Relaxed structures from a DFT study of a Ge dangling bond (backed by two Si and one Ge) near the interface of SiO2 on relaxed Si0.25Ge0.75(001)

They can include metastable forms and reference structures, such as a clean host or a free molecule. Learned potentials proposed many of the starting structures, and made any amorphous part.

A periodic cell (Ge140H7O144Si132, net moment 1 μB), relaxed in HSE06:
423
Lattice="11.2212 11.2212 0 -11.2212 11.2212 0 0.0683 0.5976 30.4881" pbc="T T T"
O -0.648 5.571 0.112
O -0.645 16.791 0.112
O -0.078 0.308 0.366
O -0.08 11.53 0.366
Ge 1.674 7.418 0.49
O -5.833 9.29 0.461
O 5.386 9.291 0.464
O -7.629 11.109 0.46
O 3.591 11.111 0.459
Ge -4.538 12.391 0.499
Ge 6.683 12.391 0.5
Ge 1.675 18.639 0.491
Si 4.802 4.822 0.726
Si -4.53 6.377 0.743
Si 4.802 16.042 0.726
Si -4.53 17.599 0.744
Si 0.98 1.476 0.804
Si -1.132 10.366 0.831
Si 10.09 10.366 0.829
Si 0.976 12.7 0.803
Si -1.578 4.497 0.896
Si -1.577 15.718 0.896
Si -5.331 8.368 1.724
Si 5.89 8.369 1.725
Si -8.454 11.593 1.821
Si 2.765 11.596 1.82
Ge 2.909 5.81 1.875
Ge -5.547 14.152 1.929
Ge 5.675 14.152 1.93
Ge 2.909 17.031 1.876
Ge 0.104 8.638 1.965
Ge -2.873 11.409 2.031
Ge 8.349 11.409 2.031
Ge 0.104 19.859 1.965
Ge -0.156 3.036 2.1
Ge -0.157 14.258 2.103
Ge -2.897 5.749 2.332
Ge -2.897 16.971 2.332
Ge 1.463 4.401 3.334
Ge -6.927 7.27 3.281
Ge 4.294 7.27 3.281
Ge -4.158 9.816 3.323
Ge 7.063 9.817 3.324
Ge -9.634 10.022 3.314
Ge 1.587 10.023 3.314
Ge -7.05 12.831 3.329
Ge 4.17 12.831 3.329
Ge 1.463 15.622 3.335
Ge -1.357 7.275 3.429
Ge -1.357 18.496 3.429
Ge -1.509 1.604 3.51
Ge -1.51 12.825 3.511
Ge -4.201 15.409 3.584
Ge 7.02 15.41 3.585
Ge 0.044 0.142 4.739
Ge -5.626 11.309 4.681
Ge 5.595 11.309 4.681
Ge 0.043 11.363 4.739
Si 2.833 3.008 4.765
Ge -5.646 5.754 4.78
Ge 0.037 5.783 4.777
Ge 5.575 5.754 4.78
Si -8.305 8.623 4.752
Si -2.739 8.612 4.836
Si 2.916 8.624 4.752
Si 8.482 8.612 4.837
Si 2.833 14.229 4.766
Ge 0.037 17.004 4.778
Si -2.778 2.94 4.991
Si -2.779 14.161 4.991
Ge 1.44 1.594 6.136
Ge -4.156 7.165 6.147
Ge 1.478 7.223 6.126
Ge 1.44 12.815 6.136
Ge -4.156 18.386 6.148
Ge 1.478 18.443 6.127
Si -1.355 4.381 6.2
Si 4.184 4.371 6.166
Si -6.983 9.977 6.15
Si -1.354 9.986 6.165
Si 4.237 9.977 6.15
Si 9.867 9.986 6.165
Ge -4.221 12.706 6.189
Ge 7 12.706 6.188
Si -1.355 15.601 6.2
Si 4.184 15.592 6.166
Ge -5.584 8.597 7.54
Ge 5.636 8.597 7.54
Ge -8.366 11.378 7.546
Ge 2.854 11.377 7.548
Ge -5.627 14.187 7.55
Ge 5.594 14.188 7.55
Ge 0.034 2.986 7.571
Ge -2.755 5.763 7.581
Ge 2.83 5.773 7.565
Ge 0.032 8.599 7.562
Ge -2.747 11.344 7.58
Ge 8.473 11.345 7.579
Ge 0.034 14.205 7.572
Ge -2.755 16.983 7.581
Ge 2.83 16.993 7.566
Ge 0.032 19.82 7.561
Ge -1.378 1.58 8.992
Ge 1.447 4.361 9.004
Ge -6.993 7.2 8.974
Ge -1.386 7.201 9.006
Ge 4.227 7.201 8.975
Ge -4.157 9.95 8.996
Ge -9.758 9.972 8.999
Ge 1.462 9.972 9.001
Ge 7.063 9.95 8.995
Ge -7.013 12.807 9.009
Ge -1.376 12.799 8.993
Ge 4.208 12.806 9.01
Ge -4.163 15.551 8.985
Ge 1.448 15.579 9.004
Ge 7.057 15.552 8.985
Ge -1.387 18.421 9.005
Ge 0.003 5.745 10.402
Si -2.782 8.588 10.403
Si 2.861 8.584 10.398
Ge -5.572 11.381 10.397
Ge 0.033 11.379 10.414
Ge 5.649 11.382 10.398
Si -8.373 14.218 10.406
Si -2.746 14.188 10.389
Si 2.848 14.216 10.408
Si 8.473 14.19 10.39
Ge -5.604 16.978 10.374
Ge 0.003 16.963 10.4
Ge 5.617 16.978 10.374
Si -2.785 19.809 10.4
Si 2.862 19.805 10.395
Ge 0.034 22.602 10.409
Si -6.974 9.965 11.747
Si -1.403 9.965 11.74
Si 4.247 9.966 11.748
Si -1.404 21.186 11.731
Si -1.393 4.332 11.773
Ge -4.19 7.182 11.773
Ge 1.457 7.157 11.764
Ge -9.758 12.834 11.801
Ge -4.133 12.816 11.792
Ge 1.465 12.831 11.805
Ge 7.086 12.82 11.794
Si -7.001 15.593 11.763
Si -1.392 15.55 11.774
Si 4.22 15.593 11.764
Ge -4.19 18.401 11.773
Ge 1.459 18.374 11.758
Ge -2.791 5.725 13.144
Ge -0.029 8.549 13.097
Ge -8.306 11.385 13.146
Ge -2.791 16.942 13.143
Ge -0.033 19.768 13.082
Ge 0.022 3.014 13.221
Ge 2.833 5.715 13.209
Ge -5.634 8.578 13.19
Ge 5.587 8.578 13.19
Ge -2.726 11.363 13.186
Ge 2.919 11.383 13.152
Ge 8.499 11.367 13.179
Ge 0.023 14.233 13.224
Ge -5.561 14.277 13.158
Ge 5.66 14.28 13.165
Ge 2.834 16.935 13.208
Ge 1.416 9.963 14.435
Ge 1.4 21.18 14.413
Ge -1.375 18.31 14.542
Ge -1.38 7.092 14.55
Ge 4.139 7.197 14.639
Ge -4.125 9.916 14.577
Ge 7.107 9.911 14.566
Ge -6.876 12.826 14.573
Ge -1.372 12.818 14.641
Ge 4.337 12.824 14.585
Ge 9.848 12.822 14.638
Ge 4.135 18.42 14.636
Ge 1.454 4.344 14.729
Ge 1.456 15.563 14.731
Ge -4.214 15.676 14.678
Ge 7.006 15.685 14.68
Si -2.706 8.523 15.935
Si 2.674 8.597 15.947
Si -2.701 19.739 15.925
Si 2.657 19.826 15.925
Ge 0.098 22.566 15.944
Ge 0.102 11.349 15.956
Ge -5.457 11.367 15.989
Ge 5.793 11.37 15.981
Si -8.324 14.095 16.038
Si -2.788 14.238 15.991
Si 8.436 14.249 15.988
Ge 0.018 5.82 16.134
Ge 5.572 5.92 16.132
Si 2.893 14.094 16.051
Ge 0.017 17.039 16.132
Ge 5.571 17.149 16.137
Ge -7.445 10.38 17.026
Ge 3.803 10.39 17.018
Si -0.906 9.517 17.105
Si -9.166 12.089 17.115
Si 2.065 12.082 17.125
Si -0.909 20.738 17.101
Si 0.826 7.837 17.264
Si -4.007 12.776 17.339
Si 7.223 12.786 17.338
Si 0.823 19.059 17.256
Si -4.156 7.385 17.427
Si 7.066 7.383 17.413
Si -6.95 15.522 17.374
Si 4.274 15.524 17.377
Ge -1.306 4.208 17.491
Ge -1.311 15.428 17.488
H -0.288 3.163 17.971
H -0.292 14.386 17.973
O -2.81 12.138 18.297
O 8.423 12.15 18.292
O -3.468 6.271 18.38
O 6.491 8.549 18.429
O -3.466 17.502 18.378
O 3.302 5.077 18.491
O -4.724 8.543 18.459
H -7.247 10.027 18.497
Si -5.675 13.895 18.532
Si 5.549 13.895 18.535
O 3.311 16.309 18.493
O -1.331 9.958 18.637
O -1.342 21.177 18.632
O -9.358 12.041 18.773
O 1.876 12.027 18.784
O 1.013 7.713 18.913
O 1.012 18.937 18.906
O -6.861 12.839 18.956
O 4.371 12.835 18.97
Si -2.334 5.5 19.228
Si -2.336 16.724 19.224
Si -2.214 11.091 19.377
Si 9.001 11.092 19.371
O 0.901 5.228 19.647
O 0.906 16.453 19.642
Si -8.29 12.819 19.71
Si 2.936 12.821 19.715
Si 2.394 15.857 19.749
O 2.282 3.052 19.849
Si 2.39 4.632 19.753
O -1.273 6.603 19.784
O 2.284 14.277 19.83
O -1.272 17.822 19.784
Si -4.565 9.159 19.949
Si 6.635 9.17 19.918
O -5.012 14.405 19.917
O 6.221 14.407 19.915
Si 0.326 6.705 19.977
O -3.511 10.375 20.035
O 7.689 10.387 20.014
Si 0.328 17.929 19.972
O 5.176 9.692 20.425
O -3.067 4.826 20.513
O -6.01 9.693 20.48
O -1.257 11.839 20.469
O 9.961 11.833 20.467
O -3.073 16.047 20.505
O -4.079 8.013 21
O 7.124 8.027 20.975
Si -4.516 15.489 20.983
Si 6.71 15.488 20.987
O 5.588 16.648 21.057
O -5.636 16.651 21.052
O 2.994 5.133 21.151
O -8.022 12.229 21.172
O 3.191 12.253 21.188
O 2.996 16.35 21.151
O 3.97 7.52 21.263
O 3.976 18.739 21.269
O 0.668 7.146 21.486
O 0.673 18.37 21.481
Si 4.224 5.989 21.703
Si -6.799 9.002 21.724
Si 4.409 9.014 21.692
Si 4.226 17.206 21.706
Si -0.657 11.481 21.941
Si 10.571 11.476 21.935
O -8.089 9.844 22.185
O 3.12 9.851 22.162
O -1.145 9.964 22.174
O -10.261 11.483 22.168
O 0.952 11.485 22.177
O -1.129 21.18 22.17
Si -8.655 11.359 22.363
Si 2.559 11.364 22.366
O -4.368 14.719 22.38
O 6.853 14.714 22.383
Si -4.289 8.007 22.608
Si 6.923 8.029 22.584
O -5.685 8.802 22.909
O 5.532 8.836 22.874
O -1.316 12.471 23.027
O 9.914 12.465 23.023
Si 0.499 6.901 23.069
Si 0.5 18.12 23.063
O -4.327 6.497 23.163
O -4.34 17.744 23.152
O 4.206 5.844 23.31
O 8.137 8.723 23.337
O 4.205 17.062 23.314
O -0.202 5.483 23.385
O -3.078 8.704 23.363
O -0.195 16.698 23.376
Si -1.556 9.151 23.492
Si -1.556 20.37 23.484
O -0.486 7.99 23.712
O -0.498 19.199 23.704
O 1.917 7.001 23.819
O -8.116 11.876 23.799
O 3.102 11.865 23.806
O 1.916 18.225 23.816
Si -4.649 14.286 23.902
Si 6.573 14.273 23.902
O 5.208 13.436 24.049
O -6.014 13.447 24.052
O 7.732 13.246 24.348
O -1.334 3.448 24.376
Si -1.884 13.184 24.357
Si 9.34 13.176 24.351
O -3.491 13.262 24.356
O -1.33 14.674 24.382
Si 3.204 6.313 24.492
Si 3.2 17.533 24.492
Si -1.083 4.994 24.648
Si -1.083 16.223 24.639
Si -4.057 17.164 24.641
Si -4.054 5.925 24.656
O -2.457 5.822 24.83
O -1.549 10.064 24.786
O 6.553 15.646 24.781
O -4.674 15.666 24.77
O -2.458 17.053 24.803
O -1.549 21.275 24.783
Si -7.13 12.607 24.861
Si 4.091 12.602 24.862
O 2.808 5.019 25.354
O 3.935 7.394 25.438
O 2.8 16.238 25.352
O 3.929 18.612 25.442
O -4.699 6.987 25.707
O 6.529 7.001 25.702
O -1.42 12.433 25.713
O 9.805 12.426 25.707
O -8.015 13.67 25.681
O 3.209 13.671 25.679
O -6.462 11.584 25.942
O 4.759 11.584 25.946
O -0.253 5.168 26.013
Si -0.999 10.905 26.004
Si 10.224 10.897 25.999
O -0.26 16.409 26.007
O 0.614 10.777 26.113
O 0.616 21.992 26.11
Si 3.227 3.879 26.406
Si -6.033 7.596 26.436
Si 5.193 7.599 26.434
Si 3.227 15.101 26.404
O -6 9.162 26.86
O 5.221 9.163 26.864
O -6.563 15.413 27.081
O 4.657 15.42 27.077
Si -6.71 10.587 27.21
Si 4.51 10.587 27.214
O -1.639 10.295 27.358
O 9.583 10.291 27.355
O -8.316 10.438 27.367
O 2.905 10.439 27.37
Si -9.798 11.027 27.493
Si 1.423 11.029 27.496
O 2.189 3.839 27.616
Si -0.49 5.084 27.598
O 2.192 15.061 27.616
Si -0.492 16.312 27.592
O 5.014 6.715 27.777
O -9.899 12.6 27.795
O 1.323 12.602 27.799
O 5.009 17.94 27.784
O -1.991 5.587 27.958
O -1.993 16.812 27.957
O -0.276 3.56 28.143
O -0.277 14.785 28.13
Si -5.979 16.392 28.218
Si 5.24 16.394 28.219
O 0.584 6.092 28.284
O -4.419 15.987 28.344
O 6.801 15.99 28.342
O 0.583 17.315 28.282
Si 1.177 2.864 28.38
Si 1.174 14.09 28.377
Si -0.917 9.752 28.696
O 0.64 10.233 28.668
O -6.183 11.159 28.651
O 5.039 11.161 28.654
Si -0.916 20.973 28.695
O 0.641 21.452 28.665
O -0.87 8.156 28.866
O -0.871 19.377 28.869
Si -3.15 5.438 29.071
Si -3.149 16.66 29.071
Si 0.181 7.082 29.504
Si 0.182 18.303 29.504
O -3.687 6.833 29.746
H -3.784 13.544 29.743
H 7.435 13.543 29.743
O -6.696 16.21 29.654
O 4.525 16.206 29.655
O -3.688 18.054 29.746
O 1.561 2.826 29.94
O -1.719 10.384 29.939
O 9.504 10.387 29.936
O 1.55 14.055 29.939
O -2.551 4.483 30.255
Si -6.113 11.329 30.288
Si 5.107 11.33 30.29
O -2.548 15.705 30.254
H 2.748 9.032 30.439
H 2.749 20.254 30.44

A periodic cell (Ge140H7O144Si132, charge -1), relaxed in HSE06:
423
Lattice="11.2212 11.2212 0 -11.2212 11.2212 0 0.0683 0.5976 30.4881" pbc="T T T"
O -0.65 5.569 0.104
O -0.656 16.801 0.106
O -0.081 0.31 0.363
O -0.078 11.532 0.363
Ge 1.672 7.416 0.489
O -5.836 9.291 0.46
O 5.386 9.288 0.464
O -7.631 11.112 0.453
O 3.59 11.107 0.459
Ge -4.539 12.392 0.5
Ge 6.681 12.39 0.501
Ge 1.672 18.639 0.491
Si 4.803 4.821 0.727
Si -4.532 6.378 0.742
Si 4.801 16.043 0.725
Si -4.529 17.598 0.744
Si 0.975 1.479 0.804
Si -1.13 10.368 0.829
Si 10.088 10.367 0.829
Si 0.981 12.699 0.804
Si -1.579 4.497 0.893
Si -1.578 15.721 0.896
Si -5.333 8.369 1.724
Si 5.89 8.367 1.727
Si -8.456 11.595 1.817
Si 2.766 11.592 1.823
Ge 2.908 5.809 1.875
Ge -5.547 14.152 1.931
Ge 5.673 14.152 1.93
Ge 2.908 17.031 1.875
Ge 0.103 8.638 1.964
Ge -2.873 11.409 2.03
Ge 8.347 11.408 2.031
Ge 0.101 19.86 1.965
Ge -0.159 3.037 2.102
Ge -0.155 14.259 2.099
Ge -2.898 5.75 2.33
Ge -2.897 16.97 2.334
Ge 1.461 4.401 3.336
Ge -6.928 7.271 3.281
Ge 4.293 7.269 3.283
Ge -4.16 9.817 3.323
Ge 7.061 9.816 3.325
Ge -9.636 10.024 3.312
Ge 1.586 10.022 3.315
Ge -7.053 12.83 3.328
Ge 4.17 12.83 3.33
Ge 1.462 15.623 3.336
Ge -1.358 7.275 3.429
Ge -1.358 18.497 3.431
Ge -1.511 1.604 3.512
Ge -1.508 12.827 3.51
Ge -4.202 15.409 3.587
Ge 7.019 15.41 3.585
Ge 0.042 0.142 4.74
Ge -5.628 11.31 4.682
Ge 5.594 11.309 4.685
Ge 0.042 11.364 4.74
Si 2.831 3.007 4.766
Ge -5.648 5.754 4.781
Ge 0.035 5.784 4.779
Ge 5.574 5.754 4.783
Si -8.308 8.624 4.751
Si -2.741 8.612 4.837
Si 2.915 8.623 4.754
Si 8.48 8.612 4.839
Si 2.831 14.228 4.767
Ge 0.036 17.005 4.78
Si -2.781 2.94 4.992
Si -2.779 14.161 4.992
Ge 1.438 1.594 6.138
Ge -4.158 7.165 6.149
Ge 1.476 7.223 6.13
Si -6.987 9.978 6.149
Ge 1.439 12.814 6.138
Ge 1.477 18.445 6.128
Si -1.358 4.381 6.201
Si 4.181 4.371 6.168
Si -1.356 9.985 6.166
Si 4.235 9.976 6.153
Si 9.865 9.986 6.167
Ge -4.222 12.706 6.191
Ge 6.999 12.707 6.192
Si -1.357 15.602 6.202
Si 4.183 15.592 6.168
Ge -4.158 18.386 6.151
Ge -5.589 8.598 7.54
Ge 5.634 8.597 7.545
Ge -8.369 11.377 7.549
Ge 0.031 2.985 7.574
Ge -2.758 5.762 7.584
Ge 2.828 5.772 7.569
Ge 0.029 8.6 7.565
Ge -2.749 11.344 7.582
Ge 8.472 11.344 7.583
Ge 2.852 11.377 7.552
Ge -5.629 14.187 7.552
Ge 0.032 14.205 7.574
Ge 5.591 14.187 7.553
Ge -2.757 16.982 7.584
Ge 2.828 16.994 7.567
Ge 0.029 19.82 7.564
Ge -1.38 1.58 8.996
Ge 1.442 4.361 9.008
Ge -6.995 7.2 8.976
Ge -1.39 7.201 9.009
Ge 4.224 7.2 8.98
Ge -4.162 9.949 8.996
Ge -9.762 9.972 9.003
Ge 1.46 9.971 9.006
Ge 7.06 9.952 9.001
Ge -7.016 12.808 9.012
Ge -1.377 12.797 8.996
Ge 4.207 12.805 9.015
Ge -4.167 15.551 8.989
Ge 1.447 15.579 9.006
Ge 7.055 15.552 8.989
Ge -1.389 18.421 9.009
Ge 0 5.746 10.408
Si -2.789 8.589 10.402
Si 2.86 8.584 10.403
Ge -5.574 11.383 10.399
Ge 0.033 11.38 10.419
Ge 5.646 11.381 10.407
Si -8.377 14.22 10.41
Si -2.748 14.187 10.391
Si 2.845 14.215 10.41
Si 8.47 14.187 10.394
Ge -5.606 16.978 10.379
Ge 0.001 16.962 10.403
Ge 5.613 16.977 10.379
Si -2.788 19.808 10.404
Si 2.859 19.803 10.397
Ge 0.029 22.6 10.416
Si -6.976 9.965 11.746
Si -1.41 9.962 11.736
Si -1.414 21.189 11.74
Si -1.399 4.333 11.777
Ge -4.191 7.179 11.777
Ge 1.452 7.159 11.769
Si 4.244 9.965 11.756
Ge -9.764 12.837 11.805
Ge -4.134 12.817 11.797
Ge 1.471 12.827 11.811
Ge 7.083 12.822 11.802
Si -1.392 15.548 11.777
Si -7.009 15.599 11.77
Si 4.222 15.587 11.767
Ge -4.197 18.406 11.78
Ge 1.459 18.371 11.764
Ge -0.031 8.561 13.097
Ge -8.307 11.386 13.146
Ge -2.794 16.942 13.142
Ge -0.038 19.766 13.083
Ge 0.016 3.015 13.228
Ge -2.796 5.721 13.154
Ge 2.835 5.728 13.22
Ge -5.636 8.578 13.191
Ge 5.586 8.578 13.202
Ge -2.723 11.364 13.188
Ge 2.92 11.383 13.165
Ge 8.483 11.359 13.195
Ge 0.023 14.228 13.226
Ge -5.563 14.283 13.159
Ge 5.644 14.266 13.177
Ge 2.831 16.926 13.212
Ge 1.415 9.958 14.436
Ge 1.397 21.18 14.41
Ge -1.378 7.093 14.546
Ge -1.379 18.307 14.547
Ge -4.123 9.913 14.575
Ge 7.074 9.933 14.597
Ge -6.878 12.83 14.574
Ge -1.359 12.806 14.649
Ge 4.361 12.791 14.607
Ge 9.834 12.826 14.64
Ge 4.135 18.417 14.635
Ge 1.446 4.353 14.731
Ge 4.105 7.236 14.657
Ge 1.472 15.536 14.739
Ge -4.22 15.684 14.684
Ge 6.997 15.676 14.684
Si -2.702 8.524 15.935
Si -2.713 19.741 15.921
Si 2.656 19.825 15.92
Ge 0.093 22.567 15.938
Si 2.714 8.702 15.979
Ge -5.455 11.367 15.986
Ge 0.136 11.359 15.968
Si -8.328 14.099 16.036
Si -2.785 14.238 15.981
Si 8.409 14.229 16.004
Ge 0.015 5.829 16.143
Ge 5.556 5.941 16.123
Ge 5.673 11.273 16.056
Si 2.895 14.042 16.056
Ge 0.026 17.028 16.123
Ge 5.56 17.146 16.145
Ge -7.447 10.381 17.02
Si -0.892 9.522 17.088
Si -9.17 12.09 17.109
Si -0.913 20.733 17.092
Si 0.858 7.856 17.236
Si 2.145 11.985 17.154
Si 0.819 19.054 17.248
Si 7.18 12.728 17.308
Si -4.002 12.779 17.336
Si -4.159 7.391 17.425
Si 7.068 7.373 17.421
Si -6.945 15.527 17.368
Si 4.259 15.504 17.363
Ge -1.323 4.208 17.489
Ge 3.866 10.235 17.453
Ge -1.3 15.416 17.481
H -0.303 3.169 17.981
H -0.283 14.372 17.962
O -2.804 12.146 18.297
O 8.396 12.128 18.286
O -3.471 6.285 18.389
O -3.476 17.46 18.361
O 3.313 5.075 18.496
O 6.53 8.524 18.471
O -4.723 8.553 18.459
H -7.249 10.029 18.492
Si -5.674 13.897 18.526
Si 5.561 13.904 18.518
O 3.283 16.255 18.497
O -1.324 9.958 18.625
O -1.331 21.177 18.626
O -9.359 12.038 18.77
O 1.837 12.105 18.8
O 1.026 7.725 18.895
O 1.008 18.933 18.9
O -6.865 12.847 18.957
O 4.353 12.916 19.022
Si -2.33 5.516 19.23
Si -2.332 16.708 19.211
Si -2.198 11.093 19.364
Si 9.003 11.089 19.361
O 0.883 16.449 19.642
O 0.912 5.244 19.652
Si -8.297 12.825 19.703
Si 2.915 12.842 19.747
O 2.267 3.055 19.84
Si 2.394 4.635 19.752
O -1.263 6.621 19.77
Si 2.372 15.855 19.771
O -1.286 17.827 19.767
Si -4.553 9.173 19.944
O -5.013 14.399 19.917
O 6.298 14.431 19.863
Si 0.337 6.726 19.958
Si 6.666 9.156 19.953
O -3.493 10.381 20.034
O 7.721 10.37 20.045
O 2.262 14.287 19.972
Si 0.313 17.929 19.962
O -3.054 4.872 20.541
O -5.99 9.724 20.486
O 5.226 9.687 20.494
O -1.239 11.837 20.463
O 9.971 11.834 20.454
O -3.06 16.031 20.502
O -4.074 8.025 21
O 7.157 8.01 21.009
Si -4.505 15.48 20.979
Si 6.724 15.497 20.97
O 5.573 16.631 21.042
O 2.967 16.428 21.146
O -5.619 16.647 21.058
O 3.008 5.116 21.155
O -8.034 12.242 21.171
O 3.197 12.211 21.194
O 3.982 7.508 21.272
O 4.021 18.765 21.278
O 0.673 7.166 21.474
O 0.649 18.376 21.474
Si 4.237 5.976 21.704
Si -6.771 9.03 21.73
Si 4.429 8.993 21.724
Si 4.232 17.223 21.699
Si -0.647 11.472 21.934
Si 10.568 11.474 21.924
O 3.138 9.823 22.203
O -8.071 9.857 22.19
O -1.16 9.964 22.169
O 0.958 11.448 22.191
O -10.264 11.464 22.17
O -1.152 21.185 22.17
Si 2.567 11.336 22.375
Si -8.657 11.365 22.361
O -4.36 14.711 22.38
O 6.844 14.709 22.364
Si -4.28 8.014 22.606
Si 6.939 8.003 22.612
O -5.657 8.838 22.919
O 5.538 8.785 22.918
O -1.298 12.47 23.02
O 9.922 12.473 23.012
Si 0.512 6.913 23.054
Si 0.497 18.127 23.057
O -4.347 6.501 23.152
O -4.312 17.712 23.167
O 4.224 5.828 23.314
O 4.211 17.064 23.309
O -0.204 5.502 23.373
O -3.055 8.669 23.375
O 8.144 8.703 23.378
O -0.202 16.71 23.384
Si -1.542 9.15 23.493
Si -1.555 20.374 23.491
O -0.449 8.012 23.719
O -0.48 19.217 23.712
O 1.934 6.99 23.801
O -8.123 11.887 23.799
O 3.102 11.855 23.817
O 1.919 18.222 23.802
Si -4.638 14.272 23.899
Si 6.573 14.271 23.884
O 5.212 13.428 24.045
O -6.008 13.441 24.053
O -3.483 13.24 24.345
Si -1.874 13.179 24.346
Si 9.346 13.187 24.336
O 7.738 13.252 24.334
O -1.331 3.46 24.358
O -1.337 14.676 24.37
Si 3.213 6.303 24.485
Si 3.201 17.531 24.482
Si -1.086 5.008 24.631
Si -4.063 5.925 24.641
Si -1.078 16.22 24.647
Si -4.045 17.144 24.66
O -2.464 5.829 24.811
O -1.551 10.07 24.783
O -4.653 15.642 24.784
O 6.551 15.644 24.765
O -2.448 17.05 24.843
O -1.541 21.292 24.782
Si -7.128 12.606 24.859
Si 4.095 12.597 24.86
O 2.807 5.012 25.35
O 2.802 16.236 25.345
O 3.935 7.383 25.44
O 3.924 18.61 25.438
O -4.705 6.981 25.701
O 6.526 6.982 25.712
O -1.405 12.438 25.707
O 9.813 12.444 25.698
O -8.007 13.668 25.688
O 3.215 13.669 25.677
O -6.462 11.579 25.938
O 4.765 11.584 25.95
O -0.262 5.18 26.002
Si -0.993 10.908 25.999
Si 10.229 10.916 25.996
O -0.246 16.384 26.014
O 0.619 10.773 26.11
O 0.621 22.006 26.11
Si 3.231 3.88 26.406
Si -6.037 7.593 26.43
Si 5.192 7.592 26.435
Si 3.228 15.1 26.398
O -6.002 9.159 26.856
O 5.223 9.159 26.86
O -6.56 15.419 27.079
O 4.656 15.421 27.074
Si -6.708 10.585 27.208
Si 4.515 10.583 27.213
O -1.635 10.302 27.355
O 9.588 10.311 27.354
O -8.314 10.44 27.368
O 2.909 10.434 27.368
Si -9.794 11.034 27.494
Si 1.428 11.026 27.494
O 2.194 3.844 27.617
Si -0.494 5.09 27.587
O 2.192 15.058 27.61
Si -0.487 16.304 27.598
O 5.01 6.718 27.785
O -9.892 12.606 27.799
O 1.329 12.599 27.796
O 5.006 17.94 27.78
O -1.995 5.588 27.953
O -1.988 16.806 27.958
O -0.275 3.565 28.129
O -0.272 14.78 28.145
Si -5.978 16.394 28.221
Si 5.238 16.395 28.217
O 0.579 6.097 28.274
O -4.417 15.991 28.343
O 6.799 15.99 28.341
O 0.585 17.313 28.284
Si 1.177 2.872 28.378
Si 1.182 14.085 28.379
O -6.179 11.158 28.648
Si -0.914 9.755 28.694
O 0.643 10.231 28.666
O 5.04 11.155 28.654
Si -0.913 20.98 28.69
O 0.643 21.459 28.665
O -0.872 8.159 28.863
O -0.866 19.383 28.854
Si -3.151 5.439 29.069
Si -3.146 16.66 29.072
Si 0.18 7.083 29.499
Si 0.18 18.307 29.5
O -3.688 6.834 29.743
H -3.788 13.543 29.741
H 7.431 13.54 29.741
O -6.694 16.205 29.655
O 4.523 16.208 29.652
O -3.684 18.055 29.746
O 1.55 2.837 29.94
O -1.716 10.389 29.935
O 9.504 10.386 29.935
O 1.565 14.048 29.939
O -2.551 4.483 30.25
Si -6.114 11.33 30.286
Si 5.107 11.327 30.291
O -2.549 15.704 30.255
H 2.744 9.029 30.432
H 2.745 20.253 30.437
